Relaxed surfaces of Hf8C3N2 (C2/m)

Miller indices refer to the conventional cell with roughly a = 11.3 Å, b = 6.5 Å, c = 5.7 Å, beta = 109.9°. A slab's termination, or an adsorbate's site, needn't be the most stable one. Unless it was free, the lattice is the bulk crystal's, which may come from another functional.

A (110) slab (6 C, 16 Hf and 4 N atoms), relaxed in r2SCAN:
26
Lattice="5.6463 0 0 -1.9278 6.1818 0 0 0 24.6473" pbc="T T F"
Hf 0.06 3.365 7.621
Hf 0.931 0.26 7.677
N 1.748 2.218 8.198
C 0.86 5.313 8.151
Hf 3.666 1.083 8.858
Hf 2.68 4.22 8.896
C 3.685 6.171 9.563
Hf 0.94 1.94 10.307
Hf -0.054 5.054 10.312
C 2.809 0.847 10.938
N 1.849 3.937 10.939
Hf 3.64 2.807 11.621
Hf 2.695 5.886 11.584
Hf 2.007 0.577 13.026
Hf 1.024 3.68 13.063
C 2.837 2.538 13.709
N 1.869 5.629 13.708
Hf 4.706 1.444 14.34
Hf 3.773 4.512 14.335
C 0.034 3.395 15.084
Hf 1.981 2.301 15.789
Hf 1.038 5.345 15.751
N 3.898 1.166 16.449
C 2.859 4.253 16.497
Hf 5.586 0.02 17.027
Hf -0.931 3.124 16.97

A (110) slab with CHf8N2 beyond the crystal's formula (10 C, 32 Hf and 8 N atoms), relaxed in r2SCAN:
50
Lattice="5.6463 0 0 1.7907 12.3635 0 0 0 24.6473" pbc="T T F"
Hf 5.871 3.39 7.61
Hf 3.751 9.544 7.649
Hf 0.953 0.255 7.669
Hf 4.53 6.505 7.664
C 4.591 11.498 8.146
N 1.822 2.207 8.177
N 5.475 8.424 8.182
Hf 3.704 1.085 8.852
Hf 2.81 4.192 8.948
Hf 1.737 7.265 8.857
Hf 6.391 10.396 8.879
C 3.672 6.193 9.573
C 7.419 12.35 9.555
Hf 5.606 5.031 10.245
Hf 0.958 1.957 10.277
Hf 4.66 8.115 10.295
Hf 3.675 11.244 10.301
C 2.825 0.849 10.927
N 5.577 10.122 10.942
N 1.857 3.928 10.967
C 6.526 7.038 10.957
Hf 3.646 2.811 11.641
Hf 2.69 5.879 11.571
Hf 1.71 8.994 11.625
Hf 6.419 12.075 11.58
Hf 2.001 0.573 13.006
Hf 5.727 6.754 13.022
Hf 1.018 3.672 13.067
Hf 4.747 9.868 13.076
C 2.821 2.535 13.721
N 1.86 5.626 13.705
C 6.557 8.709 13.691
N 5.58 11.82 13.681
Hf 3.762 4.503 14.346
Hf 4.689 1.427 14.37
Hf 2.777 7.632 14.352
Hf 1.831 10.717 14.402
C 5.664 3.398 15.093
C 3.765 9.554 15.075
Hf 4.627 11.555 15.699
Hf 1.942 2.299 15.796
Hf 1.046 5.352 15.768
Hf 5.7 8.483 15.79
N 3.824 1.177 16.471
C 2.846 4.25 16.501
N 1.962 7.323 16.465
Hf 4.694 3.129 16.978
Hf 3.686 6.204 16.998
Hf 2.907 9.243 16.983
Hf 7.212 12.358 17.037

A (110) slab with C2Hf12N2 beyond the crystal's formula (14 C, 44 Hf and 10 N atoms), relaxed in r2SCAN:
68
Lattice="6.4754 0 0 -3.1135 10.7805 0 0 0 30.1598" pbc="T T F"
Hf 0.109 9.793 7.729
Hf 3.354 9.767 7.694
N -1.499 8.332 8.23
C 1.708 8.327 8.193
Hf 1.527 1.524 8.891
Hf 4.972 1.513 8.908
Hf 0.099 7.02 8.99
Hf 3.345 6.974 8.963
C 6.466 0.029 9.609
Hf 0.008 3.927 10.273
Hf 3.268 3.929 10.309
Hf -1.538 9.32 10.332
Hf 1.742 9.315 10.332
C 1.632 2.502 10.894
N 4.882 2.499 10.905
C 3.339 7.843 10.985
N 0.1 7.862 10.982
Hf 0.015 1.1 11.597
Hf 3.267 1.127 11.579
Hf -1.51 6.435 11.605
Hf 1.705 6.428 11.639
Hf 1.639 3.361 12.967
Hf 3.326 8.712 13.009
Hf 4.891 3.347 13.054
Hf 0.098 8.724 13.055
C 3.258 1.946 13.693
N 0.025 1.952 13.719
C -1.534 7.319 13.712
N 1.709 7.325 13.713
Hf 1.68 0.537 14.396
Hf 4.84 0.493 14.393
Hf 0.05 5.876 14.406
Hf 3.36 5.909 14.424
C 4.915 4.376 15.08
C 0.113 9.78 15.08
Hf 1.669 8.247 15.736
Hf -0.013 2.839 15.764
Hf 3.302 2.882 15.766
Hf -1.496 8.28 15.753
N 1.642 1.424 16.441
C 0.087 6.836 16.448
N 3.32 6.831 16.446
C 4.885 1.429 16.467
Hf 3.251 0.028 17.105
Hf -1.545 5.432 17.105
Hf 0.028 0.014 17.192
Hf 1.703 5.444 17.15
Hf 3.324 7.727 18.521
Hf 4.875 2.248 18.581
Hf 1.652 2.275 18.563
Hf 0.063 7.72 18.554
N -1.547 6.294 19.178
C 1.69 6.312 19.175
C 0.035 0.874 19.266
N 3.26 0.876 19.255
Hf 0.091 4.836 19.827
Hf 3.287 4.84 19.828
Hf -1.454 10.229 19.887
Hf 1.761 10.227 19.851
C 1.677 3.346 20.55
Hf -1.546 7.135 21.169
Hf 1.684 7.182 21.196
Hf 0.14 1.851 21.269
Hf 3.17 1.862 21.251
N 0.053 5.824 21.93
C 3.321 5.829 21.967
Hf 4.92 4.363 22.431
Hf 1.675 4.389 22.465

A (110) slab with Hf12N2 beyond the crystal's formula (12 C, 44 Hf and 10 N atoms), relaxed in r2SCAN:
66
Lattice="6.4754 0 0 -3.1135 10.7805 0 0 0 30.1598" pbc="T T F"
Hf 0.002 9.808 7.704
Hf 3.371 9.8 7.701
N -1.505 8.317 8.183
Hf 1.524 1.468 8.885
Hf 4.95 1.462 8.905
Hf 0.067 7.026 9.025
Hf 3.382 6.966 9.006
C 6.456 0.028 9.63
Hf -0.008 3.927 10.275
Hf 3.273 3.932 10.319
Hf -1.535 9.328 10.319
Hf 1.732 9.309 10.283
C 1.63 2.505 10.888
N 4.872 2.485 10.9
N 0.1 7.874 11.006
C 3.345 7.861 11.008
Hf 0.012 1.097 11.591
Hf 3.26 1.126 11.586
Hf -1.507 6.431 11.586
Hf 1.708 6.441 11.601
Hf 1.635 3.355 12.965
Hf 0.1 8.719 13.049
Hf 3.328 8.708 13.005
Hf 4.891 3.346 13.052
N 0.023 1.948 13.721
C 3.255 1.947 13.7
C -1.533 7.318 13.717
N 1.709 7.321 13.705
Hf 1.68 0.537 14.396
Hf 4.838 0.493 14.391
Hf 0.05 5.877 14.406
Hf 3.359 5.911 14.421
C 4.912 4.377 15.076
C 0.116 9.779 15.084
Hf 1.67 8.245 15.739
Hf -0.013 2.839 15.764
Hf 3.304 2.882 15.769
Hf -1.496 8.279 15.754
N 1.644 1.428 16.439
C 0.086 6.838 16.443
C 4.887 1.429 16.46
N 3.32 6.834 16.454
Hf 3.251 0.029 17.108
Hf -1.546 5.437 17.11
Hf 0.032 0.02 17.194
Hf 1.701 5.448 17.155
Hf 4.883 2.249 18.574
Hf 1.655 2.278 18.569
Hf 0.061 7.725 18.574
Hf 3.321 7.715 18.558
N -1.546 6.282 19.154
C 1.684 6.295 19.151
C 0.037 0.87 19.272
N 3.27 0.891 19.26
Hf 0.088 4.827 19.841
Hf 1.756 10.223 19.84
Hf 3.297 4.847 19.876
Hf -1.439 10.228 19.884
C 1.686 3.348 20.53
Hf -1.514 7.129 21.135
Hf 1.647 7.19 21.153
Hf 0.143 1.907 21.275
Hf 3.192 1.914 21.255
N 0.058 5.839 21.977
Hf 5.027 4.348 22.456
Hf 1.658 4.356 22.459

A (110) slab with CHf20N4 beyond the crystal's formula (10 C, 44 Hf and 10 N atoms), relaxed in r2SCAN:
64
Lattice="6.4754 0 0 -3.1135 10.7805 0 0 0 30.1598" pbc="T T F"
Hf 0.056 9.833 7.763
Hf 3.427 9.852 7.754
N -1.513 8.314 8.154
Hf 4.884 1.429 8.927
Hf 1.621 1.493 8.887
Hf 3.377 7.035 9.016
Hf 0.048 7.055 9.035
Hf 0.006 3.914 10.286
Hf 3.274 3.911 10.291
Hf -1.499 9.347 10.319
Hf 1.714 9.331 10.259
C 1.635 2.513 10.894
N 4.88 2.505 10.905
N 0.096 7.881 11.018
C 3.338 7.895 11.017
Hf 0.013 1.095 11.601
Hf 3.264 1.097 11.564
Hf -1.523 6.441 11.586
Hf 1.71 6.461 11.601
Hf 1.64 3.347 12.962
Hf 4.885 3.336 13.039
Hf 3.332 8.726 13.011
Hf 0.098 8.718 13.066
N 0.02 1.932 13.696
C 3.256 1.937 13.698
C -1.531 7.32 13.718
N 1.706 7.326 13.705
Hf 1.683 0.535 14.412
Hf 4.835 0.49 14.402
Hf 0.049 5.872 14.404
Hf 3.361 5.917 14.416
C 4.912 4.377 15.066
C 0.117 9.779 15.094
Hf -0.016 2.84 15.748
Hf 1.668 8.239 15.744
Hf 3.307 2.886 15.758
Hf -1.496 8.284 15.756
C 0.084 6.836 16.442
N 1.647 1.444 16.464
C 4.886 1.438 16.462
N 3.323 6.83 16.454
Hf 3.257 0.039 17.12
Hf -1.544 5.438 17.094
Hf 1.697 5.43 17.149
Hf 0.027 0.028 17.198
Hf 1.654 2.28 18.559
Hf 4.878 2.278 18.595
Hf 0.077 7.715 18.573
Hf 3.318 7.695 18.559
N -1.542 6.275 19.141
C 1.691 6.261 19.142
C 0.032 0.862 19.266
N 3.262 0.871 19.255
Hf 0.053 4.809 19.84
Hf 3.315 4.825 19.901
Hf -1.453 10.242 19.873
Hf 1.755 10.245 19.869
Hf -1.495 7.101 21.125
Hf 1.651 7.12 21.143
Hf 3.258 1.946 21.232
Hf 0.045 1.883 21.273
N 0.067 5.842 22.006
Hf 1.602 4.304 22.406
Hf 4.973 4.323 22.397

A (110) slab with C2Hf16N4 beyond the crystal's formula (5 C, 24 Hf and 6 N atoms), relaxed in r2SCAN:
35
Lattice="5.6463 0 0 -1.9278 6.1818 0 0 0 30.1598" pbc="T T F"
Hf 0.405 0.204 7.956
Hf -0.538 3.198 8.049
N 1.383 2.115 8.267
Hf 3.244 1.033 8.823
Hf 2.313 4.016 8.831
Hf -0.179 5.006 10.397
Hf 0.78 1.931 10.47
C 2.713 0.819 10.987
N 1.748 3.897 10.982
Hf 3.562 2.788 11.533
Hf 2.585 5.833 11.561
Hf 1.942 0.571 13.039
Hf 0.987 3.671 13.089
C 2.824 2.534 13.702
N 1.866 5.627 13.688
Hf 4.634 1.449 14.394
Hf 3.733 4.468 14.382
C 0 3.384 15.08
Hf 1.913 2.3 15.778
Hf 1.012 5.319 15.766
N 3.78 1.141 16.472
C 2.822 4.234 16.458
Hf 5.632 0.015 17.121
Hf 4.66 3.097 17.071
Hf 3.061 0.935 18.599
Hf 2.085 3.98 18.626
N 3.898 2.871 19.178
C 2.934 5.95 19.172
Hf -0.78 4.837 19.69
Hf 0.179 1.762 19.762
Hf 3.334 2.752 21.329
Hf 2.402 5.735 21.337
N -1.383 4.653 21.893
Hf 0.538 3.57 22.111
Hf 1.523 0.382 22.203

A (221) slab (12 C, 32 Hf and 8 N atoms), relaxed in r2SCAN:
52
Lattice="6.4782 0 0 0.1285 13.0168 0 0 0 21.9527" pbc="T T F"
C 5.009 11.376 7.442
C 4.9 1.617 7.494
N 1.704 4.938 7.477
C 4.927 4.895 7.483
N 1.777 11.372 7.511
Hf 6.495 3.274 7.629
Hf 0.085 6.41 7.638
Hf 3.303 6.378 7.585
Hf 0.17 9.902 7.615
Hf 3.37 3.287 7.662
Hf 3.38 9.877 7.661
Hf 3.458 12.969 7.681
Hf 6.575 12.972 7.681
C 0.074 3.268 9.837
N 3.327 3.269 9.836
Hf 1.679 4.859 9.81
Hf 4.96 4.875 9.834
C 0.107 6.52 9.818
Hf 1.729 8.172 9.848
C 0.146 9.782 9.842
N 3.382 9.77 9.848
Hf 5.003 11.35 9.791
Hf 1.703 1.749 9.865
Hf 4.933 1.705 9.856
Hf 5.039 8.199 9.876
Hf 1.78 11.335 9.867
Hf 3.294 0.035 12.118
Hf 0.097 0.05 12.143
C 1.702 1.642 12.115
N 4.927 1.64 12.117
Hf 0.073 3.16 12.088
Hf 3.321 3.205 12.097
Hf 0.124 6.591 12.086
C 1.758 8.145 12.111
N 5 8.157 12.105
Hf 3.343 9.728 12.076
Hf 0.176 9.754 12.105
C 1.797 11.407 12.134
Hf 3.38 6.577 12.161
Hf 1.759 1.636 14.324
Hf 4.884 1.623 14.291
Hf 1.807 4.954 14.272
Hf 4.925 4.957 14.271
Hf 1.734 8.025 14.338
Hf 5.003 8.05 14.291
Hf 1.819 11.517 14.314
N 0.127 6.554 14.442
Hf 5.08 11.548 14.368
C 3.327 0.014 14.47
C 3.354 3.293 14.459
C 3.373 6.551 14.511
N 0.2 12.989 14.476

A (221) slab with H added as an adsorbate (12 C, 1 H, 32 Hf and 8 N atoms), relaxed in r2SCAN with the first 26 atoms held:
53
Lattice="6.4782 0 0 0.1285 13.0168 0 0 0 21.9527" pbc="T T F"
C 4.9 1.617 6.244
N 1.704 4.938 6.227
C 4.927 4.895 6.233
C 5.009 11.376 6.192
Hf 3.303 6.378 6.335
N 1.777 11.372 6.261
Hf 3.37 3.287 6.412
Hf 6.495 3.274 6.379
Hf 0.085 6.41 6.388
Hf 0.17 9.902 6.365
Hf 3.38 9.877 6.411
Hf 3.458 12.969 6.431
Hf 6.575 12.972 6.431
Hf 5.003 11.35 8.541
Hf 1.703 1.749 8.615
Hf 4.933 1.705 8.606
C 0.074 3.268 8.587
N 3.327 3.269 8.586
Hf 1.679 4.859 8.56
Hf 4.96 4.875 8.584
C 0.107 6.52 8.568
Hf 1.729 8.172 8.598
Hf 5.039 8.199 8.626
C 0.146 9.782 8.592
N 3.382 9.77 8.598
Hf 1.78 11.335 8.617
Hf 0.074 3.158 10.846
Hf 0.126 6.593 10.841
Hf 3.337 9.727 10.824
Hf 0.103 0.049 10.889
Hf 3.287 0.035 10.861
C 1.704 1.639 10.863
N 4.928 1.622 10.878
Hf 3.325 3.209 10.854
Hf 3.374 6.574 10.918
C 1.756 8.146 10.854
N 4.998 8.145 10.871
Hf 0.175 9.758 10.855
C 1.798 11.412 10.875
Hf 4.886 1.598 13.047
Hf 1.82 4.952 13.027
Hf 4.924 4.966 13.036
Hf 1.808 11.514 13.042
Hf 1.767 1.625 13.076
Hf 1.726 8.015 13.072
Hf 4.994 8.143 13.079
C 3.367 3.288 13.226
N 0.126 6.57 13.183
Hf 5.076 11.454 13.18
N 0.198 12.96 13.217
C 3.462 13 13.212
C 3.38 6.571 13.26
H 4.994 9.773 14.349

A (221) slab with H added as an adsorbate (12 C, 1 H, 32 Hf and 8 N atoms), relaxed in r2SCAN with the first 26 atoms held:
53
Lattice="6.4782 0 0 0.1285 13.0168 0 0 0 21.9527" pbc="T T F"
C 4.9 1.617 6.244
N 1.704 4.938 6.227
C 4.927 4.895 6.233
C 5.009 11.376 6.192
Hf 3.303 6.378 6.335
N 1.777 11.372 6.261
Hf 3.37 3.287 6.412
Hf 6.495 3.274 6.379
Hf 0.085 6.41 6.388
Hf 0.17 9.902 6.365
Hf 3.38 9.877 6.411
Hf 3.458 12.969 6.431
Hf 6.575 12.972 6.431
Hf 5.003 11.35 8.541
Hf 1.703 1.749 8.615
Hf 4.933 1.705 8.606
C 0.074 3.268 8.587
N 3.327 3.269 8.586
Hf 1.679 4.859 8.56
Hf 4.96 4.875 8.584
C 0.107 6.52 8.568
Hf 1.729 8.172 8.598
Hf 5.039 8.199 8.626
C 0.146 9.782 8.592
N 3.382 9.77 8.598
Hf 1.78 11.335 8.617
Hf 0.071 3.163 10.842
Hf 0.128 6.595 10.837
N 4.999 8.148 10.846
Hf 3.35 9.734 10.807
Hf 0.097 0.044 10.892
Hf 3.295 0.033 10.869
C 1.701 1.64 10.866
N 4.927 1.638 10.869
Hf 3.321 3.208 10.852
Hf 3.378 6.58 10.919
C 1.762 8.153 10.858
Hf 0.172 9.756 10.852
C 1.8 11.404 10.885
Hf 4.879 1.613 13.045
Hf 1.814 4.964 13.028
Hf 4.926 4.966 13.025
Hf 5.021 8.049 13.044
H 3.376 9.738 13.025
Hf 1.761 1.626 13.076
Hf 1.723 8.024 13.092
Hf 1.802 11.515 13.073
Hf 5.098 11.54 13.114
C 3.356 3.291 13.213
N 0.129 6.56 13.209
N 0.205 12.99 13.231
C 3.454 13.014 13.221
C 3.375 6.565 13.267

A (221) slab with N added as an adsorbate (12 C, 32 Hf and 9 N atoms), relaxed in r2SCAN with the first 26 atoms held:
53
Lattice="6.4782 0 0 0.1285 13.0168 0 0 0 21.9527" pbc="T T F"
C 4.9 1.617 6.244
N 1.704 4.938 6.227
C 4.927 4.895 6.233
C 5.009 11.376 6.192
Hf 3.303 6.378 6.335
N 1.777 11.372 6.261
Hf 3.37 3.287 6.412
Hf 6.495 3.274 6.379
Hf 0.085 6.41 6.388
Hf 0.17 9.902 6.365
Hf 3.38 9.877 6.411
Hf 3.458 12.969 6.431
Hf 6.575 12.972 6.431
Hf 5.003 11.35 8.541
Hf 1.703 1.749 8.615
Hf 4.933 1.705 8.606
C 0.074 3.268 8.587
N 3.327 3.269 8.586
Hf 1.679 4.859 8.56
Hf 4.96 4.875 8.584
C 0.107 6.52 8.568
Hf 1.729 8.172 8.598
Hf 5.039 8.199 8.626
C 0.146 9.782 8.592
N 3.382 9.77 8.598
Hf 1.78 11.335 8.617
Hf 0.062 3.166 10.844
Hf 0.139 6.591 10.846
Hf 0.189 9.749 10.833
Hf 3.345 9.735 10.841
Hf 0.092 0.048 10.907
Hf 3.282 0.045 10.857
C 1.69 1.643 10.876
N 4.921 1.631 10.878
Hf 3.315 3.216 10.857
Hf 3.387 6.564 10.901
C 1.773 8.153 10.869
N 5.004 8.158 10.876
C 1.788 11.413 10.881
Hf 4.873 1.588 13.049
Hf 1.81 4.987 13.049
Hf 4.939 4.97 13.04
Hf 4.961 8.109 13.039
Hf 1.855 11.453 13.05
Hf 1.746 1.622 13.081
Hf 1.81 8.094 13.083
Hf 4.982 11.46 13.123
C 3.305 0 13.211
C 3.347 3.294 13.216
N 0.138 6.558 13.201
C 3.386 6.568 13.248
N 3.441 9.794 13.186
N 0.169 12.968 13.2

A (20-1) slab (6 C, 16 Hf and 4 N atoms), relaxed in r2SCAN with the first 13 atoms held:
26
Lattice="6.4701 0 0 -3.235 6.4526 0 0 0 22.0572" pbc="T T F"
C 1.622 1.641 6.25
C 4.848 1.641 6.25
Hf 0 0.091 6.41
Hf 3.235 0.111 6.372
Hf 0 3.203 6.422
Hf 3.235 3.163 6.43
C 0 0 8.631
Hf 1.579 1.645 8.568
Hf 4.891 1.645 8.568
N 0 3.219 8.632
N 3.235 3.234 8.629
Hf -1.656 4.807 8.693
Hf 1.656 4.807 8.693
Hf 3.235 3.232 10.912
Hf 0 3.295 10.866
C -1.624 4.826 10.943
C 1.624 4.826 10.943
Hf 3.235 6.407 10.908
Hf 0 6.401 11.013
Hf -1.688 4.858 13.141
Hf 1.688 4.858 13.141
Hf 1.694 1.517 13.166
Hf 4.776 1.517 13.166
C 3.235 3.176 13.333
N 3.235 6.414 13.262
N 0 6.43 13.361

A (20-1) slab (6 C, 16 Hf and 4 N atoms), relaxed in r2SCAN with the first 13 atoms held:
26
Lattice="6.4701 0 0 -3.235 6.4526 0 0 0 22.0572" pbc="T T F"
C 3.235 3.168 6.216
N 0 6.421 6.194
N 3.235 6.402 6.28
Hf 1.695 1.509 6.383
Hf 4.775 1.509 6.383
Hf -1.685 4.85 6.411
Hf 1.685 4.85 6.411
Hf 0 6.382 8.546
Hf 3.235 3.246 8.619
C -1.614 4.824 8.619
C 1.614 4.824 8.619
Hf 3.235 6.403 8.62
Hf 0 3.266 8.693
Hf 1.601 1.623 10.933
Hf 4.869 1.623 10.933
N 0 3.212 10.903
N 3.235 3.22 10.894
Hf -1.658 4.798 10.876
Hf 1.658 4.798 10.876
C -3.235 6.452 10.908
Hf 0 0.083 13.119
Hf 3.235 3.146 13.095
Hf 0 3.183 13.099
Hf 3.235 0.098 13.154
C 1.622 1.627 13.269
C 4.848 1.627 13.269

A (20-1) slab with H added as an adsorbate (6 C, 1 H, 16 Hf and 4 N atoms), relaxed in r2SCAN with the first 13 atoms held:
27
Lattice="6.4701 0 0 -3.235 6.4526 0 0 0 22.0572" pbc="T T F"
C 3.235 3.168 6.216
N 0 6.421 6.194
N 3.235 6.402 6.28
Hf 1.695 1.509 6.383
Hf 4.775 1.509 6.383
Hf -1.685 4.85 6.411
Hf 1.685 4.85 6.411
Hf 0 6.382 8.546
Hf 3.235 3.246 8.619
C -1.614 4.824 8.619
C 1.614 4.824 8.619
Hf 3.235 6.403 8.62
Hf 0 3.266 8.693
C 0 0.009 10.91
Hf 1.605 1.622 10.944
Hf 4.864 1.622 10.944
N 0 3.206 10.919
N 3.235 3.224 10.911
Hf -1.657 4.801 10.872
Hf 1.656 4.801 10.872
Hf 0 3.17 13.092
Hf 3.234 3.216 13.143
Hf -0.001 0.031 13.15
Hf 3.235 0.13 13.164
C 1.62 1.635 13.275
C 4.849 1.635 13.275
H 3.241 4.835 14.392

A (20-1) slab with H added as an adsorbate (6 C, 1 H, 16 Hf and 4 N atoms), relaxed in r2SCAN with the first 13 atoms held:
27
Lattice="6.4701 0 0 -3.235 6.4526 0 0 0 22.0572" pbc="T T F"
C 3.235 3.168 6.216
N 0 6.421 6.194
N 3.235 6.402 6.28
Hf 1.695 1.509 6.383
Hf 4.775 1.509 6.383
Hf -1.685 4.85 6.411
Hf 1.685 4.85 6.411
Hf 0 6.382 8.546
Hf 3.235 3.246 8.619
C -1.614 4.824 8.619
C 1.614 4.824 8.619
Hf 3.235 6.403 8.62
Hf 0 3.266 8.693
C 0.001 0 10.91
Hf 1.603 1.626 10.934
Hf 4.869 1.622 10.936
N -0.003 3.2 10.9
N 3.238 3.225 10.901
Hf -1.649 4.805 10.86
Hf 1.655 4.802 10.872
Hf -0.014 0.094 13.13
Hf 3.221 3.139 13.105
Hf 0.015 3.187 13.106
H -1.648 4.802 13.096
Hf 3.25 0.103 13.151
C 1.619 1.624 13.28
C 4.854 1.643 13.284

A (20-1) slab with H added as an adsorbate (6 C, 1 H, 16 Hf and 4 N atoms), relaxed in r2SCAN with the first 13 atoms held:
27
Lattice="6.4701 0 0 -3.235 6.4526 0 0 0 22.0572" pbc="T T F"
C 1.622 1.641 6.25
C 4.848 1.641 6.25
Hf 0 0.091 6.41
Hf 3.235 0.111 6.372
Hf 0 3.203 6.422
Hf 3.235 3.163 6.43
C 0 0 8.631
Hf 1.579 1.645 8.568
Hf 4.891 1.645 8.568
N 0 3.219 8.632
N 3.235 3.234 8.629
Hf -1.656 4.807 8.693
Hf 1.656 4.807 8.693
Hf 3.235 3.221 10.9
Hf 0 3.276 10.87
C -1.625 4.823 10.943
C 1.625 4.823 10.943
Hf 3.235 6.407 10.905
Hf 0 6.411 10.993
H 0 3.328 13.075
Hf -1.697 4.862 13.135
Hf 1.697 4.862 13.135
Hf 1.704 1.494 13.185
Hf 4.766 1.495 13.185
C 3.235 3.161 13.345
N 3.235 6.414 13.286
N 0 6.411 13.362

A (20-1) slab with N added as an adsorbate (6 C, 16 Hf and 5 N atoms), relaxed in r2SCAN with the first 13 atoms held:
27
Lattice="6.4701 0 0 -3.235 6.4526 0 0 0 22.0572" pbc="T T F"
C 3.235 3.168 6.216
N 0 6.421 6.194
N 3.235 6.402 6.28
Hf 1.695 1.509 6.383
Hf 4.775 1.509 6.383
Hf -1.685 4.85 6.411
Hf 1.685 4.85 6.411
Hf 0 6.382 8.546
Hf 3.235 3.246 8.619
C -1.614 4.824 8.619
C 1.614 4.824 8.619
Hf 3.235 6.403 8.62
Hf 0 3.266 8.693
C 6.463 0.004 10.919
Hf 1.602 1.631 10.932
Hf 4.875 1.608 10.929
N -0.011 3.212 10.941
N 3.243 3.227 10.936
Hf -1.658 4.807 10.891
Hf 1.661 4.789 10.857
Hf 0.049 0.04 13.11
Hf -0.063 3.206 13.098
Hf 3.285 3.171 13.11
Hf 3.15 0.054 13.189
C 4.833 1.619 13.236
C 1.616 1.614 13.279
N -1.598 4.838 13.268

A (20-1) slab with N added as an adsorbate (6 C, 16 Hf and 5 N atoms), relaxed in r2SCAN with the first 13 atoms held:
27
Lattice="6.4701 0 0 -3.235 6.4526 0 0 0 22.0572" pbc="T T F"
C 1.622 1.641 6.25
C 4.848 1.641 6.25
Hf 0 0.091 6.41
Hf 3.235 0.111 6.372
Hf 0 3.203 6.422
Hf 3.235 3.163 6.43
C 0 0 8.631
Hf 1.579 1.645 8.568
Hf 4.891 1.645 8.568
N 0 3.219 8.632
N 3.235 3.234 8.629
Hf -1.656 4.807 8.693
Hf 1.656 4.807 8.693
Hf 3.235 3.225 10.888
Hf 0 3.271 10.887
Hf 3.235 6.394 10.909
C -1.617 4.821 10.967
C 1.616 4.82 10.967
Hf 0 6.417 10.981
Hf -1.625 4.798 13.14
Hf 1.625 4.799 13.14
Hf 1.623 1.58 13.234
Hf 4.847 1.579 13.234
N 0 3.166 13.241
C 3.235 3.17 13.337
N 0 6.444 13.287
N 3.234 6.429 13.295

A (221) slab with CO added as an adsorbate (13 C, 32 Hf, 8 N and 1 O atoms), relaxed in r2SCAN with the first 26 atoms held:
54
Lattice="6.4782 0 0 0.1285 13.0168 0 0 0 21.9527" pbc="T T F"
C 4.9 1.617 6.244
N 1.704 4.938 6.227
C 4.927 4.895 6.233
C 5.009 11.376 6.192
Hf 3.303 6.378 6.335
N 1.777 11.372 6.261
Hf 3.37 3.287 6.412
Hf 6.495 3.274 6.379
Hf 0.085 6.41 6.388
Hf 0.17 9.902 6.365
Hf 3.38 9.877 6.411
Hf 3.458 12.969 6.431
Hf 6.575 12.972 6.431
Hf 5.003 11.35 8.541
Hf 1.703 1.749 8.615
Hf 4.933 1.705 8.606
C 0.074 3.268 8.587
N 3.327 3.269 8.586
Hf 1.679 4.859 8.56
Hf 4.96 4.875 8.584
C 0.107 6.52 8.568
Hf 1.729 8.172 8.598
Hf 5.039 8.199 8.626
C 0.146 9.782 8.592
N 3.382 9.77 8.598
Hf 1.78 11.335 8.617
Hf 3.263 0.062 10.843
Hf 0.058 3.168 10.835
Hf 3.309 3.217 10.845
Hf 0.149 6.578 10.839
Hf 0.083 0.054 10.895
C 1.68 1.643 10.87
N 4.915 1.624 10.879
Hf 3.381 6.561 10.884
N 5.005 8.127 10.88
C 1.777 8.154 10.873
Hf 0.185 9.74 10.857
Hf 3.37 9.735 10.868
C 1.795 11.415 10.886
Hf 4.87 1.609 13.042
Hf 1.8 4.949 13.039
Hf 4.935 4.936 13.041
Hf 1.817 11.506 13.039
Hf 1.736 1.652 13.075
Hf 1.784 8.042 13.073
Hf 4.969 8.104 13.094
C 3.298 0.036 13.181
C 3.338 3.295 13.21
N 0.116 6.526 13.186
C 3.388 6.526 13.219
Hf 4.99 11.459 13.208
N 0.141 13 13.197
C 3.314 9.787 13.317
O 4.458 9.77 14.314

A (20-1) slab with CO added as an adsorbate (7 C, 16 Hf, 4 N and 1 O atoms), relaxed in r2SCAN with the first 13 atoms held:
28
Lattice="6.4701 0 0 -3.235 6.4526 0 0 0 22.0572" pbc="T T F"
C 3.235 3.168 6.216
N 0 6.421 6.194
N 3.235 6.402 6.28
Hf 1.695 1.509 6.383
Hf 4.775 1.509 6.383
Hf -1.685 4.85 6.411
Hf 1.685 4.85 6.411
Hf 0 6.382 8.546
Hf 3.235 3.246 8.619
C -1.614 4.824 8.619
C 1.614 4.824 8.619
Hf 3.235 6.403 8.62
Hf 0 3.266 8.693
Hf 1.587 1.635 10.911
Hf 4.871 1.604 10.908
N -0.01 3.192 10.934
N 3.245 3.219 10.932
Hf -1.635 4.803 10.909
Hf 1.656 4.784 10.867
C -3.232 6.451 10.919
Hf 0.012 0.052 13.096
Hf 3.251 3.139 13.092
Hf -0.054 3.194 13.149
C 1.596 1.608 13.234
C 4.808 1.59 13.204
Hf 3.156 0.026 13.262
C -1.731 4.816 13.434
O -0.561 4.813 14.401

A (20-1) slab with CO added as an adsorbate (7 C, 16 Hf, 4 N and 1 O atoms), relaxed in r2SCAN with the first 13 atoms held:
28
Lattice="6.4701 0 0 -3.235 6.4526 0 0 0 22.0572" pbc="T T F"
C 1.622 1.641 6.25
C 4.848 1.641 6.25
Hf 0 0.091 6.41
Hf 3.235 0.111 6.372
Hf 0 3.203 6.422
Hf 3.235 3.163 6.43
C 0 0 8.631
Hf 1.579 1.645 8.568
Hf 4.891 1.645 8.568
N 0 3.219 8.632
N 3.235 3.234 8.629
Hf -1.656 4.807 8.693
Hf 1.656 4.807 8.693
Hf 0 3.242 10.912
Hf 3.235 3.229 10.88
Hf 3.235 6.414 10.909
C -1.616 4.819 10.958
C 1.616 4.819 10.958
Hf 0 6.414 10.968
Hf -1.659 4.839 13.119
Hf 1.659 4.839 13.119
N 3.235 0.059 13.205
N 3.235 6.369 13.237
Hf 1.618 1.588 13.332
Hf 4.852 1.588 13.332
C 3.235 3.17 13.281
C 0 3.289 13.37
O 0 2.333 14.497
